Relaxed structures from a DFT study of one He atom in organosilicate glass (SiCOH) with two methyl groups to three Si (modelled as Si27C18O45H54)

They can include metastable forms, forms that only their symmetry keeps from distorting, and reference structures, such as a clean host or a free molecule. Many lattices were held, and may come from another functional. Learned potentials proposed many of the starting structures, and made any amorphous part.

A cell of the film with one added He (18 C, 54 H, 1 He, 45 O and 27 Si atoms), relaxed in r2SCAN+rVV10:
145
Lattice="12.1381 -0.1756 0.0355 -0.1779 12.2876 0.3125 0.0369 0.3095 12.2571" pbc="T T T"
H 10.819 5.147 0.288
C 4.444 10.594 0.52
H 9.282 3.141 0.633
H 3.985 9.599 0.566
O 1.94 11.829 0.626
C 9.847 2.224 0.818
O 4.146 1.036 1.044
H 9.133 1.412 0.993
Si 10.675 9.322 0.991
H 5.445 10.533 0.954
O 7.122 4.545 1.092
C 11.337 5.187 1.25
O 4.63 6.8 1.224
Si 5.545 1.793 1.268
H 11.996 4.317 1.304
H 8.298 8.901 1.347
O 11.737 10.539 1.252
H 8.635 10.639 1.331
Si 0.147 6.915 1.433
Si 3.363 11.807 1.382
H 10.414 2.367 1.743
O 11.252 7.975 1.677
C 9.01 9.669 1.67
O 6.67 0.727 1.769
He 2.82 4.277 1.864
H 10.582 5.1 2.039
O 5.454 2.98 2.377
Si 6.55 4.188 2.598
O 1.071 6.747 2.758
Si 4.95 6.793 2.8
H 9.006 9.679 2.763
O 3.146 11.461 2.954
O 5.776 5.473 3.212
O 5.846 8.097 3.163
O 6.433 10.661 3.208
O 8.655 0.002 3.324
H 8.488 2.859 3.321
O 2.181 9.061 3.336
Si 6.878 12.207 3.428
H 11.478 11.849 3.524
O 3.571 6.818 3.636
C 7.908 3.696 3.722
Si 2.103 7.49 3.742
H 0.532 1.465 3.941
H 8.59 4.536 3.893
Si 2.942 10.301 4.049
H 2.195 2.039 4.123
Si 5.873 9.418 4.086
H 10.94 10.28 4.103
H 0.85 3.177 4.285
O 6.303 0.534 4.409
H 10.884 5.973 4.352
C 11.062 11.33 4.391
C 1.171 2.151 4.5
O 4.38 9.772 4.592
H 7.509 3.384 4.691
H 10.778 7.701 4.71
Si 9.453 12.022 4.929
C 10.893 6.709 5.162
H 11.799 11.354 5.199
O 1.591 7.367 5.26
O 2.124 10.841 5.325
O 9.758 1.161 5.386
O 6.817 9.202 5.378
H 10.022 6.526 5.799
O 4.186 0.134 5.911
O 8.735 10.938 5.909
Si 5.783 0.359 5.95
H 10.117 4.158 6.018
Si 0.317 6.791 6.096
Si 1.131 1.865 6.32
H 5.718 2.748 6.472
O 0.662 5.248 6.487
Si 7.438 10.193 6.53
H 3.789 5.536 6.742
Si 2.666 11.616 6.667
O 1.724 0.421 6.761
Si 10.173 1.851 6.804
H 8.595 3.774 6.845
C 6.143 1.858 6.948
C 9.677 3.62 6.862
O 6.319 11.322 6.907
O 11.776 1.75 6.989
O 2.025 3.033 7.028
H 7.215 2.002 7.098
O 0.198 7.699 7.432
Si 1.697 4.539 7.537
H 8.669 8.446 7.645
C 3.266 5.49 7.703
H 3.703 9.683 7.743
H 10.077 4.065 7.781
H 5.677 1.757 7.935
O 9.432 1.016 7.986
H 3.072 6.517 8.033
C 7.898 9.156 7.965
C 2.979 10.447 8.043
H 7.031 8.585 8.308
H 2.054 9.947 8.344
H 3.934 5.022 8.435
H 8.299 9.734 8.8
O 0.878 4.45 8.941
H 3.374 10.971 8.921
H 9.735 6.896 9.012
Si 12.051 7.723 9.044
O 11.771 9.316 9.255
Si 9.443 0.382 9.474
H 7.218 4.222 9.585
H 10.853 5.647 9.592
C 10.622 6.716 9.629
H 6.974 11.793 9.602
O 10.098 11.269 9.74
O 1.275 7.508 9.807
H 2.124 1.779 10.027
H 7.192 1.018 10.215
H 3.367 3.037 10.176
H 6.38 7.698 10.164
C 7.54 12.361 10.348
H 8.16 5.447 10.445
Si 11.233 10.323 10.384
O 10.188 1.411 10.48
Si 1.138 3.984 10.477
C 7.728 4.445 10.529
C 2.418 2.673 10.589
H 8.548 3.729 10.639
H 10.364 6.986 10.659
O 0.299 11.413 10.96
O 11.835 3.353 11.117
Si 1.874 6.898 11.174
O 3.459 7.202 11.168
C 6.211 7.922 11.221
O 1.615 5.309 11.297
H 5.976 8.986 11.31
H 7.53 11.796 11.287
H 2.604 2.385 11.627
O 5.223 5.284 11.615
O 10.607 9.456 11.618
Si 11.015 2.08 11.701
H 4.573 11.175 11.719
H 7.151 7.737 11.753
Si 6.528 4.348 11.915
Si 4.867 6.858 11.888
O 6.051 2.792 12.127
O 12.105 1.019 12.273
O 1.154 7.61 12.437
Si 0.44 12.016 12.47

A cell of the film with one added He (18 C, 54 H, 1 He, 45 O and 27 Si atoms), relaxed in r2SCAN+rVV10:
145
Lattice="12.1381 -0.1756 0.0355 -0.1779 12.2876 0.3125 0.0369 0.3095 12.2571" pbc="T T T"
O 11.896 0.616 0.105
O 1.057 7.223 0.196
Si 0.304 11.646 0.323
H 10.836 4.998 0.416
C 4.34 10.654 0.545
H 9.222 3.191 0.56
H 3.891 9.654 0.587
C 9.712 2.236 0.758
O 1.817 11.842 0.784
H 8.938 1.468 0.859
H 5.354 10.594 0.948
Si 10.598 9.226 1.047
O 4.016 1.086 1.099
O 7.059 4.541 1.07
O 4.609 6.816 1.217
Si 5.426 1.836 1.278
O 11.667 10.431 1.333
H 12.075 4.227 1.404
C 11.382 5.071 1.36
H 8.55 10.518 1.405
Si 0.125 6.844 1.478
H 8.237 8.777 1.489
Si 3.276 11.84 1.464
O 6.549 0.755 1.744
H 10.216 2.319 1.726
O 11.175 7.859 1.691
C 8.949 9.564 1.762
H 10.656 4.967 2.174
O 5.376 3.024 2.389
Si 6.505 4.207 2.587
O 1.069 6.772 2.795
Si 4.936 6.823 2.791
H 8.983 9.608 2.854
O 3.146 11.483 3.043
H 11.626 0.094 3.101
O 5.833 8.129 3.133
O 8.598 0.083 3.213
O 5.767 5.508 3.207
O 6.395 10.692 3.189
H 8.419 2.842 3.317
O 2.163 9.088 3.416
Si 6.815 12.246 3.39
O 3.567 6.852 3.646
C 7.87 3.707 3.7
H 8.576 4.535 3.828
Si 2.096 7.508 3.786
H 11.129 10.686 3.758
H 1.381 1.178 3.87
H 1.065 2.915 4.06
Si 5.879 9.436 4.073
Si 2.953 10.311 4.129
C 11.111 11.689 4.19
H 2.687 2.269 4.332
O 6.275 0.553 4.399
H 10.875 6.01 4.361
C 1.619 2.061 4.465
O 4.398 9.766 4.634
H 7.484 3.44 4.688
H 10.777 7.735 4.732
Si 9.441 12.131 4.786
H 11.834 11.701 5.01
C 10.882 6.739 5.176
O 9.607 1.229 5.327
O 1.59 7.347 5.304
O 6.87 9.207 5.325
O 2.159 10.843 5.424
O 8.846 10.915 5.692
H 10.005 6.556 5.805
Si 5.865 0.341 5.97
H 10.11 4.19 6.07
Si 0.294 6.806 6.13
Si 1.262 1.853 6.262
O 4.106 12.327 6.347
Si 7.587 10.196 6.421
H 5.731 2.725 6.491
O 0.609 5.265 6.553
O 11.824 1.704 6.666
Si 10.216 1.839 6.71
Si 2.72 11.592 6.773
O 1.828 0.451 6.857
C 6.213 1.855 6.949
C 9.749 3.604 6.918
H 3.748 5.548 6.862
O 6.51 11.341 6.867
H 7.284 2.043 7.038
H 8.67 3.755 7.009
O 2.005 3.066 7.054
He 11.36 10.77 7.127
O 0.158 7.728 7.456
H 8.948 8.505 7.465
Si 1.64 4.547 7.597
H 10.231 3.999 7.82
C 3.193 5.517 7.806
C 8.155 9.17 7.825
O 9.599 0.938 7.914
H 3.643 9.614 7.882
H 5.803 1.742 7.958
H 2.984 6.547 8.11
H 7.341 8.552 8.212
C 2.954 10.418 8.159
H 1.999 9.969 8.447
H 3.842 5.068 8.568
H 8.568 9.767 8.642
O 0.807 4.39 8.991
H 9.668 6.894 9.034
H 3.357 10.931 9.039
Si 12.002 7.688 9.074
O 11.746 9.274 9.344
Si 9.492 0.39 9.429
H 10.783 5.61 9.544
H 7.021 11.818 9.507
H 7.133 4.19 9.567
C 10.563 6.679 9.627
O 1.214 7.422 9.826
O 10.095 11.251 9.814
C 7.736 0.146 9.923
H 7.212 1.104 10.014
H 2.045 1.703 10.015
H 3.331 2.919 10.109
H 6.227 7.832 10.109
O 10.211 1.455 10.416
H 8.137 5.365 10.425
Si 1.137 3.925 10.516
C 7.656 4.386 10.511
Si 11.197 10.278 10.467
C 2.391 2.586 10.565
H 8.439 3.63 10.619
H 10.327 6.906 10.673
O 0.267 11.346 11.068
O 11.868 3.306 11.233
Si 1.843 6.847 11.192
O 3.407 7.236 11.181
C 6.145 7.99 11.189
H 7.502 11.937 11.211
O 1.669 5.245 11.313
H 5.932 9.048 11.363
H 2.612 2.29 11.593
O 5.19 5.335 11.575
H 7.12 7.764 11.635
Si 10.958 2.057 11.723
O 10.523 9.408 11.672
H 4.435 11.255 11.747
Si 6.452 4.353 11.896
Si 4.83 6.901 11.875
O 5.906 2.822 12.123

A cell of the film with one added He (18 C, 54 H, 1 He, 45 O and 27 Si atoms), relaxed in r2SCAN+rVV10:
145
Lattice="12.1381 -0.1756 0.0355 -0.1779 12.2876 0.3125 0.0369 0.3095 12.2571" pbc="T T T"
H 10.83 5.144 0.289
C 4.457 10.598 0.523
H 9.293 3.145 0.633
H 3.998 9.603 0.571
O 1.954 11.833 0.612
C 9.856 2.228 0.82
O 4.154 1.041 1.044
H 9.14 1.417 0.997
Si 10.689 9.322 0.992
H 5.457 10.538 0.961
O 7.131 4.552 1.084
O 4.639 6.804 1.219
Si 5.55 1.805 1.267
H 12.006 4.314 1.306
C 11.348 5.185 1.251
H 8.309 8.92 1.341
O 11.759 10.533 1.251
H 8.661 10.655 1.336
Si 0.158 6.912 1.432
Si 3.372 11.811 1.378
H 10.422 2.372 1.746
O 11.261 7.972 1.676
C 9.026 9.679 1.671
O 6.677 0.746 1.777
H 10.593 5.099 2.04
O 5.45 3.001 2.367
Si 6.557 4.199 2.59
O 1.083 6.745 2.757
Si 4.964 6.806 2.794
H 9.018 9.684 2.764
O 3.142 11.467 2.949
O 5.796 5.49 3.207
O 5.855 8.114 3.154
O 6.436 10.677 3.21
O 8.656 0.016 3.339
H 8.488 2.856 3.311
O 2.182 9.063 3.332
Si 6.879 12.222 3.436
H 11.479 11.832 3.535
O 3.585 6.83 3.632
C 7.913 3.695 3.713
Si 2.114 7.492 3.739
H 8.599 4.531 3.887
H 0.359 1.539 3.988
Si 2.94 10.305 4.043
H 2.084 1.92 4.079
Si 5.876 9.431 4.083
H 10.923 10.271 4.12
H 0.886 3.201 4.308
O 6.297 0.546 4.414
H 10.896 5.968 4.351
C 11.055 11.321 4.403
C 1.101 2.145 4.509
He 3.622 3.987 4.597
O 4.38 9.78 4.585
H 7.51 3.384 4.681
H 10.791 7.698 4.701
Si 9.452 12.026 4.942
C 10.905 6.708 5.157
H 11.792 11.341 5.212
O 1.604 7.364 5.259
O 2.121 10.844 5.318
O 9.766 1.163 5.402
O 6.814 9.212 5.378
H 10.034 6.529 5.796
O 4.175 0.142 5.911
O 8.728 10.947 5.922
Si 5.772 0.368 5.954
H 10.125 4.157 6.034
Si 0.329 6.791 6.093
Si 1.11 1.862 6.331
H 5.701 2.755 6.482
O 0.669 5.246 6.484
Si 7.427 10.201 6.536
H 3.791 5.538 6.741
Si 2.656 11.618 6.663
O 1.707 0.415 6.758
Si 10.165 1.853 6.824
H 8.589 3.779 6.836
C 9.67 3.622 6.872
O 6.307 11.329 6.909
O 11.766 1.751 7.029
C 6.13 1.865 6.955
O 2.019 3.024 7.027
H 7.202 2.012 7.102
O 0.209 7.699 7.43
Si 1.7 4.533 7.535
C 3.27 5.482 7.702
H 8.65 8.45 7.652
H 3.695 9.682 7.732
H 10.056 4.07 7.796
H 5.668 1.761 7.943
O 9.412 1.02 8
H 3.074 6.505 8.041
C 7.881 9.161 7.97
C 2.972 10.446 8.037
H 7.012 8.592 8.311
H 2.048 9.947 8.339
H 3.943 5.012 8.429
H 8.281 9.737 8.808
O 0.882 4.451 8.941
H 3.372 10.968 8.913
H 9.74 6.9 9.002
Si -0.08 7.898 9.005
O 11.778 9.316 9.253
Si 9.445 0.38 9.486
H 7.221 4.212 9.578
H 10.854 5.649 9.585
C 10.625 6.719 9.621
H 6.978 11.784 9.626
O 10.105 11.27 9.738
O 1.279 7.504 9.807
H 2.127 1.779 10.012
H 3.373 3.032 10.156
H 6.402 7.701 10.168
H 7.197 1.003 10.25
H 8.16 5.447 10.428
Si 11.24 10.324 10.382
C 7.547 12.349 10.373
O 10.196 1.41 10.486
Si 1.148 3.983 10.474
C 7.733 4.444 10.52
C 2.427 2.67 10.575
H 8.556 3.733 10.633
H 10.364 6.988 10.651
O 0.306 11.416 10.956
O 11.849 3.35 11.123
Si 1.884 6.896 11.171
O 3.467 7.205 11.163
C 6.222 7.928 11.222
O 1.63 5.305 11.296
H 5.983 8.992 11.305
H 7.545 11.777 11.308
H 2.619 2.377 11.61
O 5.231 5.289 11.609
O 10.617 9.458 11.618
Si 11.025 2.079 11.706
H 4.589 11.176 11.722
H 7.158 7.748 11.764
Si 6.536 4.352 11.908
Si 4.876 6.863 11.883
O 6.058 2.797 12.123
O 12.111 1.015 12.279
O 1.164 7.607 12.435
Si 0.452 12.015 12.467

A cell of the film with one added He (18 C, 54 H, 1 He, 45 O and 27 Si atoms), relaxed in r2SCAN+rVV10:
145
Lattice="12.1381 -0.1756 0.0355 -0.1779 12.2876 0.3125 0.0369 0.3095 12.2571" pbc="T T T"
H 10.818 5.147 0.293
C 4.445 10.591 0.521
H 9.284 3.142 0.627
H 3.985 9.596 0.568
O 1.941 11.824 0.626
C 9.85 2.226 0.814
O 4.145 1.034 1.039
H 9.135 1.414 0.988
Si 10.674 9.322 0.995
H 5.446 10.529 0.956
O 7.117 4.548 1.093
O 4.628 6.8 1.228
Si 5.541 1.798 1.267
H 11.997 4.318 1.308
C 11.338 5.189 1.253
O 11.735 10.54 1.254
H 8.633 10.637 1.339
Si 0.149 6.916 1.434
H 8.299 8.898 1.354
Si 3.364 11.804 1.381
H 10.414 2.37 1.741
O 11.255 7.977 1.681
C 9.01 9.666 1.677
O 6.669 0.736 1.773
H 10.585 5.102 2.044
O 5.438 2.989 2.371
Si 6.542 4.19 2.597
O 1.077 6.748 2.756
Si 4.952 6.798 2.803
H 9.008 9.676 2.769
O 3.148 11.463 2.954
O 5.777 5.477 3.216
O 5.848 8.102 3.163
O 6.431 10.668 3.21
O 8.655 0.006 3.326
H 8.477 2.852 3.309
O 2.179 9.064 3.339
Si 6.877 12.213 3.431
H 11.479 11.849 3.522
O 3.573 6.824 3.642
C 7.899 3.685 3.719
Si 2.104 7.492 3.744
H 0.525 1.47 3.946
H 8.582 4.523 3.898
H 2.19 2.04 4.123
Si 5.874 9.423 4.087
Si 2.942 10.303 4.05
H 10.941 10.282 4.104
H 0.848 3.18 4.292
O 6.304 0.541 4.412
H 10.882 5.974 4.353
C 11.062 11.332 4.39
C 1.168 2.153 4.503
O 4.379 9.773 4.594
H 7.499 3.366 4.686
H 10.776 7.701 4.71
Si 9.454 12.024 4.929
C 10.89 6.71 5.162
H 11.799 11.358 5.198
O 1.588 7.366 5.261
O 2.125 10.846 5.325
O 9.761 1.163 5.387
O 6.817 9.208 5.378
H 10.019 6.528 5.8
O 4.188 0.136 5.913
O 8.738 10.94 5.909
Si 5.784 0.364 5.954
H 10.111 4.157 6.018
Si 0.315 6.792 6.098
He 6.839 6.069 6.174
Si 1.132 1.867 6.324
H 5.716 2.753 6.479
O 0.658 5.249 6.49
Si 7.439 10.197 6.532
H 3.779 5.547 6.723
Si 2.667 11.618 6.669
O 1.726 0.423 6.765
Si 10.174 1.851 6.806
H 8.593 3.769 6.848
C 9.675 3.619 6.864
O 6.323 11.327 6.909
O 11.776 1.75 6.993
C 6.142 1.862 6.953
O 2.025 3.035 7.031
H 7.214 2.007 7.103
O 0.197 7.701 7.433
Si 1.698 4.543 7.537
H 8.668 8.449 7.649
C 3.267 5.496 7.69
H 3.705 9.682 7.737
H 10.075 4.067 7.781
H 5.677 1.759 7.94
O 9.432 1.015 7.986
H 3.075 6.521 8.027
C 7.897 9.159 7.966
C 2.981 10.445 8.042
H 7.029 8.588 8.307
H 2.057 9.944 8.341
H 3.946 5.026 8.412
H 8.295 9.737 8.803
O 0.887 4.457 8.946
H 3.377 10.966 8.92
H 9.736 6.892 9.01
Si 12.052 7.721 9.045
O 11.77 9.314 9.259
Si 9.448 0.385 9.476
H 7.214 4.224 9.585
H 10.854 5.645 9.595
C 10.622 6.714 9.629
H 6.976 11.802 9.611
O 10.097 11.268 9.744
O 1.276 7.504 9.807
H 2.125 1.782 10.018
H 7.199 1.028 10.223
H 3.373 3.033 10.165
H 6.391 7.701 10.175
H 8.156 5.451 10.444
Si 11.231 10.322 10.388
C 7.545 12.37 10.356
O 10.2 1.416 10.475
Si 1.148 3.987 10.479
C 7.725 4.449 10.529
C 2.426 2.672 10.582
H 8.546 3.733 10.638
H 10.362 6.985 10.658
O 0.298 11.412 10.963
O 11.848 3.356 11.124
Si 1.878 6.9 11.175
O 3.461 7.212 11.17
C 6.216 7.925 11.231
O 1.629 5.309 11.303
H 5.983 8.989 11.32
H 7.535 11.806 11.296
H 2.615 2.378 11.617
O 5.221 5.288 11.614
O 10.605 9.455 11.622
Si 11.023 2.083 11.701
H 4.575 11.171 11.72
H 7.154 7.738 11.769
Si 6.525 4.351 11.914
Si 4.868 6.862 11.891
O 6.049 2.795 12.126
O 12.109 1.02 12.276
O 1.152 7.612 12.435
Si 0.44 12.015 12.472

A cell of the film with one added He (18 C, 54 H, 1 He, 45 O and 27 Si atoms), relaxed in r2SCAN+rVV10:
145
Lattice="12.1381 -0.1756 0.0355 -0.1779 12.2876 0.3125 0.0369 0.3095 12.2571" pbc="T T T"
H 10.823 5.16 0.284
C 4.458 10.57 0.559
O 1.963 11.826 0.599
H 9.296 3.136 0.653
H 4.01 9.575 0.676
C 9.872 2.224 0.832
O 4.16 1.043 1.006
H 9.167 1.405 1.012
Si 10.672 9.358 0.968
H 5.467 10.543 0.979
O 7.115 4.572 1.116
C 11.335 5.21 1.25
O 4.64 6.83 1.23
O 11.751 10.56 1.231
Si 5.548 1.81 1.261
H 11.997 4.344 1.315
H 8.288 8.973 1.312
H 8.655 10.706 1.323
Si 0.136 6.945 1.425
Si 3.377 11.815 1.372
O 11.232 8.001 1.649
C 9.012 9.723 1.648
O 6.668 0.748 1.781
H 10.444 2.372 1.754
H 10.575 5.126 2.034
O 5.43 2.997 2.369
Si 6.524 4.205 2.611
H 9.005 9.717 2.741
O 1.05 6.796 2.759
Si 4.94 6.818 2.809
O 3.143 11.502 2.95
O 5.744 5.486 3.227
O 5.844 8.112 3.19
O 6.435 10.676 3.218
O 8.65 0.024 3.334
H 8.464 2.879 3.337
O 2.162 9.107 3.343
Si 6.872 12.224 3.439
H 11.469 11.871 3.505
O 3.551 6.86 3.628
C 7.873 3.706 3.744
Si 2.086 7.534 3.741
H 8.547 4.549 3.933
H 0.694 1.339 3.964
Si 2.934 10.345 4.048
Si 5.864 9.442 4.101
H 10.931 10.297 4.071
H 2.282 2.075 4.203
H 0.83 3.082 4.277
H 10.873 6.003 4.343
O 6.293 0.544 4.42
C 11.059 11.343 4.37
C 1.236 2.096 4.532
O 4.367 9.803 4.591
H 7.467 3.379 4.706
H 10.761 7.724 4.727
Si 9.457 12.033 4.928
C 10.882 6.727 5.163
H 11.803 11.355 5.172
O 1.577 7.401 5.261
O 2.124 10.903 5.321
O 9.763 1.167 5.393
O 6.795 9.233 5.403
H 10.015 6.531 5.803
O 8.75 10.938 5.903
O 4.205 0.138 5.966
Si 5.798 0.385 5.973
H 10.177 4.158 5.984
Si 0.31 6.804 6.091
Si 1.153 1.848 6.357
H 5.658 2.771 6.47
O 0.666 5.258 6.465
Si 7.449 10.215 6.544
H 3.788 5.537 6.735
Si 2.68 11.614 6.693
O 1.756 0.419 6.838
Si 10.186 1.863 6.804
C 9.726 3.642 6.836
H 8.647 3.816 6.813
C 6.154 1.909 6.931
O 6.358 11.365 6.937
O 11.786 1.724 6.995
H 7.226 2.106 7.002
O 2.016 3.044 7.054
O 0.191 7.696 7.437
Si 1.688 4.56 7.534
H 8.666 8.45 7.645
H 10.132 4.095 7.748
C 3.259 5.509 7.694
H 3.779 9.683 7.697
H 5.764 1.807 7.949
O 9.422 1.063 7.995
H 3.065 6.542 8.004
C 7.912 9.173 7.973
C 2.974 10.362 7.998
H 2.07 9.768 8.159
H 7.041 8.616 8.33
H 3.923 5.054 8.438
H 8.333 9.746 8.802
O 0.86 4.497 8.936
H 9.729 6.93 9.039
Si 12.052 7.735 9.048
H 3.244 10.823 8.952
O 11.78 9.332 9.242
Si 9.452 0.405 9.472
H 7.258 4.259 9.607
H 10.84 5.672 9.613
C 10.619 6.743 9.648
H 6.984 11.813 9.601
He 4.433 0.533 9.739
O 10.12 11.301 9.704
O 1.28 7.524 9.808
H 2.104 1.817 9.968
H 3.354 3.063 10.119
H 6.391 7.719 10.171
H 7.208 1.011 10.257
Si 11.244 10.352 10.36
C 7.557 12.362 10.357
O 10.198 1.422 10.49
C 2.41 2.699 10.541
Si 1.132 4.013 10.465
H 8.173 5.497 10.48
C 7.753 4.489 10.558
H 8.582 3.785 10.678
H 10.372 7.018 10.68
O 0.315 11.435 10.938
O 11.836 3.377 11.117
Si 1.878 6.917 11.175
O 3.463 7.221 11.175
C 6.218 7.944 11.227
O 1.621 5.327 11.298
H 5.984 9.009 11.315
H 7.56 11.77 11.28
H 2.61 2.39 11.571
O 5.231 5.307 11.624
O 10.602 9.498 11.595
Si 11.033 2.094 11.704
H 4.565 11.084 11.743
H 7.157 7.759 11.762
Si 6.539 4.376 11.93
Si 4.873 6.882 11.894
O 6.072 2.816 12.129
O 12.139 1.041 12.258
O 1.152 7.63 12.434
Si 0.461 12.032 12.449

A cell of the film with one added He (18 C, 54 H, 1 He, 45 O and 27 Si atoms), relaxed in r2SCAN+rVV10:
145
Lattice="12.1381 -0.1756 0.0355 -0.1779 12.2876 0.3125 0.0369 0.3095 12.2571" pbc="T T T"
H 10.819 5.097 0.302
C 4.449 10.577 0.513
H 3.996 9.581 0.588
O 1.946 11.819 0.632
H 9.29 3.119 0.7
C 9.859 2.202 0.865
H 5.456 10.53 0.934
O 4.169 1.03 0.99
H 9.149 1.387 1.046
Si 10.662 9.334 0.961
O 7.114 4.562 1.174
O 4.6 6.766 1.239
O 11.736 10.536 1.239
Si 5.559 1.792 1.262
H 12 4.305 1.343
C 11.334 5.168 1.264
H 8.284 8.925 1.322
H 8.635 10.661 1.325
Si 0.13 6.909 1.409
Si 3.379 11.805 1.367
O 11.226 7.967 1.615
C 9.003 9.683 1.651
O 6.672 0.722 1.782
H 10.444 2.336 1.782
H 10.577 5.094 2.053
O 5.42 2.966 2.381
Si 6.501 4.177 2.654
O 1.045 6.787 2.744
H 9.003 9.681 2.744
Si 4.911 6.782 2.817
O 3.182 11.48 2.948
O 5.825 8.082 3.156
O 6.429 10.647 3.207
O 8.664 -0.027 3.319
O 5.706 5.453 3.262
O 2.163 9.097 3.335
H 8.448 2.868 3.38
Si 6.884 12.189 3.431
H 11.483 11.863 3.523
O 3.531 6.846 3.649
Si 2.067 7.526 3.739
C 7.836 3.673 3.8
H 0.677 1.367 3.924
H 8.491 4.521 4.023
Si 2.949 10.324 4.045
Si 5.866 9.402 4.08
H 10.963 10.28 4.077
H 2.276 2.082 4.162
H 0.838 3.107 4.244
H 10.825 6.043 4.319
O 6.329 0.516 4.422
C 11.074 11.327 4.383
C 1.232 2.114 4.494
O 4.375 9.766 4.592
H 7.418 3.31 4.744
H 10.705 7.753 4.75
Si 9.458 11.995 4.926
C 10.834 6.744 5.158
H 11.811 11.345 5.191
O 1.532 7.403 5.25
O 2.135 10.879 5.317
O 9.739 1.128 5.396
O 6.816 9.168 5.363
H 9.97 6.527 5.795
O 4.219 0.119 5.928
O 8.751 10.892 5.892
Si 5.816 0.327 5.963
H 10.143 4.138 5.951
Si 0.265 6.805 6.08
Si 1.151 1.859 6.318
O 0.61 5.253 6.442
Si 7.454 10.146 6.516
H 5.702 2.691 6.587
H 3.735 5.553 6.74
Si 2.687 11.618 6.676
O 1.767 0.435 6.795
Si 10.181 1.848 6.79
C 9.707 3.623 6.811
H 8.626 3.785 6.8
O 6.344 11.278 6.905
O 11.783 1.719 6.957
C 6.183 1.796 6.994
O 2.001 3.061 7.021
H 7.254 1.974 7.109
O 0.153 7.682 7.436
Si 1.637 4.564 7.514
H 8.686 8.385 7.605
H 10.12 4.085 7.715
C 3.182 5.552 7.686
H 3.691 9.641 7.701
H 2.958 6.59 7.95
C 7.925 9.098 7.94
O 9.44 1.068 8.008
H 5.766 1.621 7.992
C 2.99 10.417 8.028
H 7.061 8.531 8.296
H 2.058 9.936 8.337
H 3.834 5.144 8.465
H 8.344 9.672 8.77
O 0.799 4.462 8.91
H 3.414 10.916 8.905
Si -0.081 7.896 9.017
H 9.707 6.998 9.148
He 5.331 3.501 9.308
O 11.818 9.32 9.259
Si 9.451 0.372 9.467
H 6.997 11.75 9.545
H 10.804 5.675 9.591
H 7.424 4.472 9.665
C 10.626 6.75 9.688
O 10.139 11.282 9.671
O 1.293 7.48 9.784
H 1.984 1.736 9.949
H 3.266 2.953 10.034
H 7.187 0.931 10.228
H 6.377 7.73 10.2
C 7.551 12.293 10.317
Si 1.081 3.965 10.434
Si 11.252 10.343 10.36
O 10.161 1.363 10.534
C 2.33 2.622 10.494
H 8.636 3.763 10.737
C 7.866 4.535 10.664
H 8.36 5.509 10.745
H 10.453 6.983 10.745
O 0.307 11.435 10.954
O 11.787 3.347 11.106
Si 1.875 6.858 11.153
O 3.461 7.154 11.166
H 7.552 11.684 11.229
O 1.607 5.269 11.262
C 6.193 7.946 11.257
H 5.937 9.005 11.349
H 2.554 2.331 11.524
O 5.276 5.287 11.626
O 10.586 9.498 11.587
Si 11.003 2.066 11.726
H 4.56 11.137 11.707
H 7.133 7.778 11.796
Si 4.869 6.846 11.903
Si 6.584 4.371 11.968
O 6.115 2.808 12.147
O 12.123 1.029 12.286
O 1.143 7.571 12.409
Si 0.447 12.021 12.471
